Relaxed point defects in Sr5W3O14 (Cc)

Each is one defect in a periodic cell, named by the atoms that it adds and removes. Nearby atoms may have rearranged, and its site needn't be the most stable one. Unless it was free, the lattice is the bulk crystal's, which may come from another functional.

One interstitial Ru atom (O56RuSr20W12, charge +2), loosely relaxed in r2SCAN:
89
Lattice="0 -10.7264 0 10.821 0 0.0109 -0.0101 0 10.8765" pbc="T T T"
Sr 5.704 -0.296 0.14
Sr 0.381 -5.638 0.252
Sr 8.341 -2.975 0.284
Sr 3.077 -8.335 0.419
Sr 7.984 -7.777 0.443
Sr 2.634 -2.629 0.618
O 10.765 -2.366 1.051
O 5.289 -7.388 1.328
O 7.192 -5.042 1.36
O 1.619 -9.941 1.646
O 9.146 -9.799 1.69
O 2.139 -6.576 1.732
O 7.407 -1.228 1.711
O 3.859 -0.823 1.753
O 4.149 -4.61 1.911
O 9.525 -6.406 2.009
O 1.283 -4.168 2.375
O 6.483 -9.584 2.517
Ru 5.751 -5.754 2.618
O 9.234 -3.774 2.681
O 3.794 -9.079 2.938
Sr 0.065 -8.365 2.904
W 10.745 -2.576 2.929
W 8.025 -10.656 2.952
W 8.309 -5.429 2.984
W 2.676 -0.032 3.005
W 2.569 -5.318 3.066
Sr 5.342 -2.402 3.125
O 1.605 -1.626 3.066
W 5.388 -8.121 3.175
O 7.223 -7.114 3.208
O 9.698 -1.162 3.386
O 4.207 -6.541 3.745
O 6.696 -4.369 3.872
O 8.818 -9.487 4.242
O 1.521 -9.922 4.269
O 1.597 -6.293 4.272
O 3.302 -4.061 4.28
O 7.142 -0.952 4.267
O 3.806 -0.721 4.375
O 9.005 -5.663 4.641
O 0.101 -3.195 4.67
O 5.583 -8.412 4.976
Sr 2.806 -8.2 5.472
Sr 8.184 -3.023 5.527
Sr 2.337 -2.313 5.633
Sr 7.911 -7.72 5.748
Sr 5.023 -5.048 5.795
Sr 10.434 -10.49 5.876
Sr 0.145 -5.49 6.089
Sr 5.604 -0.196 6.05
O 0.443 -8.168 6.6
O 5.857 -2.772 6.615
O 7.078 -5.688 6.92
O 8.59 -1.008 6.933
O 3.448 -6.474 7.043
O 3.601 -9.779 7.136
O 1.881 -4.197 7.226
O 7.163 -9.486 7.297
O 1.37 -0.722 7.263
O 9.28 -4.188 7.379
O 9.281 -6.894 7.875
O 3.82 -1.595 7.911
O 9.696 -9.631 8.239
O 4.371 -4.319 8.273
Sr 5.292 -8.141 8.382
W 10.603 -8.032 8.381
W 2.629 -5.48 8.43
W 5.196 -2.66 8.382
W 7.996 -0.075 8.448
W 2.567 -10.594 8.496
O 1.041 -6.45 8.537
W 8.036 -5.17 8.458
Sr 0.228 -2.749 8.618
O 6.399 -1.071 8.612
O 1.457 -9.204 8.96
O 6.953 -3.766 8.99
O 7.058 -6.483 9.436
O 9.084 -1.18 9.548
O 3.605 -6.581 9.63
O 3.955 -9.978 9.676
O 1.879 -1.065 9.79
O 7.434 -9.703 9.899
O 9.275 -4.862 9.875
O 2.066 -4.338 9.857
O 10.411 -7.915 10.252
O 4.995 -2.587 10.268
Sr 5.274 -5.133 10.602
Sr 10.706 -10.542 10.807

One interstitial Ru atom (O56RuSr20W12, charge +4), relaxed in r2SCAN:
89
Lattice="0 -10.7264 0 10.821 0 0.0109 -0.0101 0 10.8765" pbc="T T T"
Sr 10.426 -5.688 0.131
Sr 5.015 -0.235 0.186
Sr 8.002 -8.41 0.304
Sr 2.369 -3.039 0.335
Sr 8.231 -2.331 0.433
Sr 2.746 -7.845 0.463
O 5.573 -7.767 0.965
O 0.043 -2.203 1.335
O 9.01 -10.493 1.378
O 3.828 -4.621 1.637
O 7.253 -4.438 1.681
O 3.164 -1.178 1.691
O 1.383 -9.601 1.83
O 8.901 -6.648 1.842
O 1.534 -6.126 1.783
O 6.577 -0.83 2.159
O 4.114 -9.526 2.281
O 7.151 -9.097 2.78
W 5.416 -7.945 2.759
O 9.752 -4.243 2.775
W 2.427 -10.646 2.854
Sr 5.453 -3.08 2.855
O 3.843 -6.997 3.046
W 2.744 -5.355 3.019
O 1.646 -3.701 2.985
W 8.406 -10.697 3.063
W 8.114 -5.416 3.06
W 0.019 -2.801 3.1
Sr 0.071 -7.66 3.183
O 9.152 -1.633 3.323
Ru 5.597 -10.419 3.414
O 6.483 -6.538 3.356
O 1.178 -1.116 3.55
O 9.569 -9.683 3.987
O 4.221 -0.787 3.984
O 3.924 -4.513 4.24
O 7.353 -4.151 4.256
O 2.283 -9.601 4.373
O 9.054 -6.32 4.41
O 1.694 -6.114 4.403
O 5.364 -8.84 4.573
O 7.131 -0.351 4.572
O 10.763 -2.854 4.994
Sr 2.628 -2.847 5.495
Sr 8.098 -8.419 5.711
Sr 8.282 -2.363 5.713
Sr 0.396 -10.594 5.767
Sr 2.904 -7.797 5.853
Sr 5.741 -5.063 5.911
Sr 10.709 -5.527 6.078
Sr 5.152 -0.236 6.37
O 10.593 -8.152 6.512
O 5.001 -2.804 6.709
O 2.415 -0.863 6.831
O 9.099 -0.311 6.889
O 7.383 -6.462 7.125
O 3.971 -6.041 7.191
O 1.797 -4.31 7.199
O 8.979 -4.203 7.178
O 6.893 -9.599 7.413
O 3.721 -9.392 7.564
O 6.92 -1.584 7.947
O 1.569 -6.949 7.955
O 0.979 -9.719 8.225
W 10.629 -8.049 8.413
W 2.613 -5.51 8.432
W 8.04 -5.258 8.448
O 6.445 -4.296 8.404
W 7.969 -0.128 8.391
W 2.578 -10.648 8.462
Sr 5.519 -7.842 8.496
O 9.816 -6.396 8.486
Sr 10.793 -2.925 8.505
W 5.194 -2.687 8.583
O 4.359 -1.057 8.729
O 9.198 -9.073 8.817
O 3.835 -3.788 9.034
O 1.719 -1.341 9.423
O 9.239 -1.06 9.451
O 3.702 -6.347 9.738
O 1.428 -4.76 9.726
O 7.407 -6.478 9.768
O 8.91 -4.201 9.791
O 7.026 -10.251 9.918
O 3.065 -9.845 10.079
O 0.389 -7.987 10.2
O 5.859 -2.58 10.36
Sr 0.205 -10.617 10.734
Sr 5.596 -5.162 10.838

One interstitial Ru atom (O56RuSr20W12), loosely relaxed in r2SCAN:
89
Lattice="0 -10.7264 0 10.821 0 0.0109 -0.0101 0 10.8765" pbc="T T T"
Sr 5.729 -5.563 0.156
Sr 8.241 -8.372 0.271
Sr 2.874 -3.049 0.271
Sr 0.325 -0.186 0.369
Sr 5.183 -10.611 0.588
Sr 10.647 -5.247 0.598
O 5.656 -7.898 0.983
O 10.46 -2.598 1.079
O 2.295 -9.729 1.396
O 3.889 -4.917 1.616
O 7.417 -4.264 1.598
O 7.225 -1.049 1.676
O 9.392 -10.02 1.808
O 8.946 -6.54 1.793
O 3.657 -1.376 1.946
O 1.83 -6.796 2.051
O 1.494 -3.968 2.33
O 6.998 -9.206 2.592
Ru 3.068 -8.359 2.73
O 1.105 -1.169 2.673
Sr 5.679 -2.744 2.826
W 5.371 -7.98 2.881
W 8.025 -10.654 2.992
O 4.514 -9.836 2.989
O 6.426 -6.307 2.953
W 8.04 -5.381 3.012
W 2.679 -5.199 3.04
W 10.684 -2.664 2.958
W 2.686 -0.134 3.012
O 9.77 -4.29 3.103
Sr 10.486 -8.05 3.158
O 9.316 -1.586 3.487
O 3.928 -6.778 3.683
O 1.401 -9.581 3.961
O 3.743 -4.128 4.118
O 6.817 -0.813 4.209
O 7.281 -4.152 4.256
O 8.965 -9.794 4.389
O 8.873 -6.421 4.397
O 1.566 -5.826 4.432
O 3.184 -0.856 4.617
O 0.576 -2.799 4.691
O 5.83 -8.164 4.755
Sr 5.507 -5.554 5.398
Sr 0.104 -0.23 5.427
Sr 5.122 -10.364 5.518
Sr 10.492 -4.976 5.654
Sr 2.361 -7.779 5.78
Sr 7.688 -2.347 5.905
Sr 8.213 -8.135 6.02
Sr 2.867 -2.856 6.046
O 0.057 -8.565 6.587
O 5.454 -3.196 6.744
O 3.578 -5.87 6.849
O 3.389 -9.525 7.148
O 7.107 -6.192 7.137
O 9.181 -0.806 7.107
O 6.939 -9.91 7.161
O 8.836 -4.022 7.177
O 1.647 -0.962 7.212
O 1.439 -4.323 7.471
O 9.708 -6.466 7.816
O 4.26 -1.165 8.024
O 1.572 -6.989 8.168
W 10.762 -7.846 8.338
W 8.168 -10.632 8.446
W 2.774 -5.298 8.436
Sr 10.685 -2.56 8.418
O 6.983 -1.613 8.367
W 2.537 -10.615 8.485
O 9.14 -9.047 8.509
Sr 5.41 -8.334 8.538
W 8.024 -5.213 8.456
W 5.364 -2.511 8.496
O 3.796 -3.759 8.738
O 1.119 -9.53 8.944
O 6.612 -4.159 9.022
O 4.012 -6.446 9.384
O 3.744 -9.763 9.692
O 7.592 -6.565 9.674
O 9.268 -4.388 9.673
O 9.275 -0.806 9.703
O 6.969 -10.041 9.798
O 2.037 -1.212 9.762
O 1.807 -5.109 10.054
O 10.646 -7.668 10.208
O 5.287 -2.381 10.388
Sr 2.414 -7.766 10.686
Sr 7.965 -2.552 10.814

One interstitial Ru atom (O56RuSr20W12, charge +1, atomic moments summing to 0.9 μB), loosely relaxed in r2SCAN:
89
Lattice="0 -10.7264 0 10.821 0 0.0109 -0.0101 0 10.8765" pbc="T T T"
Sr 7.996 -2.835 0.185
Sr 2.714 -8.177 0.306
Sr 8.033 -8.178 0.285
Sr 2.746 -2.879 0.375
Sr 0.017 -5.364 0.572
Sr 5.4 -0.029 0.562
O 5.5 -7.589 1.1
O 0.131 -2.234 1.159
O 1.603 -10.012 1.615
O 3.991 -4.829 1.634
O 6.916 -4.569 1.58
O 9.23 -9.944 1.664
O 8.936 -6.515 1.761
O 3.641 -1.186 1.831
O 7.261 -1.182 1.81
O 1.803 -6.575 1.871
O 3.986 -9.314 2.412
O 1.426 -4.003 2.445
O 6.761 -9.383 2.534
O 9.457 -4.002 2.475
Ru 5.61 -5.745 2.554
W 8.104 -10.687 2.997
W 5.32 -8.198 3.006
Sr 10.767 -8.089 2.961
W 10.666 -2.717 2.955
W 2.595 -0.088 3.002
W 8.072 -5.476 3.081
W 2.594 -5.32 3.053
Sr 5.473 -2.441 3.176
O 1.356 -1.381 3.464
O 9.473 -1.387 3.46
O 4.079 -6.718 3.556
O 6.858 -6.838 3.789
O 3.606 -4.126 4.132
O 9.026 -9.551 4.21
O 1.807 -9.518 4.156
O 7.357 -4.114 4.183
O 9.335 -6.177 4.315
O 1.669 -6.084 4.428
O 3.803 -0.706 4.356
O 7.045 -0.742 4.371
O 0.143 -3.225 4.711
O 5.286 -8.66 4.777
Sr 0.014 -0.008 5.431
Sr 5.409 -5.275 5.541
Sr 2.569 -2.516 5.622
Sr 2.73 -7.943 5.743
Sr 8.177 -7.893 5.793
Sr 8.049 -2.515 5.878
Sr 10.807 -5.371 6.029
Sr 5.388 -0.055 6.063
O 5.507 -3.031 6.556
O 0.047 -8.565 6.668
O 7.223 -5.907 6.94
O 9.151 -0.602 7.048
O 3.793 -6.113 7.059
O 1.601 -0.754 7.113
O 1.816 -4.175 7.235
O 3.596 -9.574 7.274
O 7.147 -9.488 7.286
O 9.184 -4.084 7.297
O 1.343 -6.757 7.935
O 9.487 -6.706 7.95
O 4.016 -1.371 7.971
O 6.752 -1.346 7.987
W 2.602 -5.484 8.378
W 8.104 -5.213 8.429
W 5.229 -2.647 8.398
W 8.014 -0.052 8.426
W 2.576 -10.64 8.492
W 10.64 -8.039 8.467
Sr 5.35 -8.277 8.593
Sr 0.114 -2.807 8.592
O 4.072 -4.012 8.794
O 6.815 -3.934 8.85
O 1.312 -9.375 8.953
O 9.387 -9.294 8.957
O 7.271 -6.539 9.505
O 3.585 -6.574 9.592
O 9.008 -1.156 9.613
O 1.883 -1.216 9.678
O 3.807 -9.966 9.804
O 6.981 -9.959 9.82
O 1.666 -4.608 9.8
O 9.259 -4.575 9.815
O 0.078 -7.553 10.245
O 5.445 -2.245 10.22
Sr 5.416 -5.314 10.542
Sr 10.804 -0.002 10.856

One interstitial Ru atom (O56RuSr20W12, charge +3, atomic moments summing to 0.9 μB), loosely relaxed in r2SCAN:
89
Lattice="0 -10.7264 0 10.821 0 0.0109 -0.0101 0 10.8765" pbc="T T T"
Sr 5.701 -0.295 0.137
Sr 0.392 -5.609 0.258
Sr 8.328 -2.951 0.285
Sr 3.073 -8.324 0.409
Sr 8.013 -7.746 0.387
Sr 2.647 -2.614 0.621
O 10.769 -2.399 1.051
O 5.305 -7.341 1.386
O 7.18 -5.037 1.403
O 1.627 -9.919 1.672
O 9.112 -9.787 1.683
O 2.245 -6.49 1.693
O 7.376 -1.209 1.74
O 3.863 -0.81 1.772
O 9.538 -6.438 2.035
O 4.248 -4.577 1.967
O 1.259 -4.179 2.408
O 6.473 -9.559 2.594
Ru 5.69 -5.709 2.627
O 9.223 -3.769 2.672
Sr 0.02 -8.423 2.941
W 10.785 -2.55 2.932
W 8.042 -10.657 2.974
O 3.796 -9.061 2.968
W 8.374 -5.402 2.972
W 2.69 -0.01 3.023
W 2.515 -5.348 3.129
Sr 5.384 -2.34 3.147
O 1.618 -1.627 3.07
W 5.388 -8.121 3.221
O 7.174 -7.032 3.259
O 9.707 -1.145 3.345
O 4.172 -6.521 3.764
O 6.653 -4.424 3.869
O 1.514 -9.951 4.294
O 8.835 -9.473 4.25
O 1.512 -6.343 4.254
O 3.28 -4.062 4.27
O 7.178 -0.95 4.301
O 3.817 -0.703 4.387
O 9.02 -5.629 4.638
O 0.069 -3.189 4.667
O 5.564 -8.367 5.018
Sr 2.778 -8.217 5.517
Sr 8.173 -3.048 5.591
Sr 2.34 -2.295 5.653
Sr 7.922 -7.691 5.767
Sr 5.013 -5.046 5.834
Sr 10.419 -10.483 5.923
Sr 0.144 -5.479 6.134
Sr 5.615 -0.191 6.073
O 0.433 -8.16 6.62
O 5.84 -2.761 6.612
O 7.116 -5.633 6.901
O 3.41 -6.459 7.036
O 8.604 -1.026 6.974
O 3.613 -9.784 7.152
O 1.884 -4.177 7.238
O 7.198 -9.484 7.28
O 1.371 -0.713 7.284
O 9.317 -4.177 7.44
O 9.276 -6.895 7.908
O 3.81 -1.593 7.93
O 9.706 -9.626 8.286
O 4.378 -4.314 8.277
Sr 5.313 -8.168 8.397
W 10.611 -8.019 8.407
W 2.632 -5.466 8.441
W 5.195 -2.646 8.388
W 2.572 -10.585 8.512
W 8.04 -5.161 8.476
W 8 -0.062 8.463
O 1.034 -6.43 8.554
Sr 0.252 -2.71 8.633
O 6.393 -1.058 8.609
O 1.474 -9.184 8.969
O 6.959 -3.75 8.993
O 7.017 -6.478 9.41
O 3.616 -6.575 9.625
O 9.065 -1.151 9.595
O 3.958 -9.971 9.693
O 1.881 -1.045 9.817
O 7.387 -9.67 9.887
O 9.226 -4.909 9.939
O 2.077 -4.323 9.872
O 10.438 -7.902 10.281
O 4.998 -2.583 10.274
Sr 5.288 -5.117 10.574
Sr 10.715 -10.521 10.814
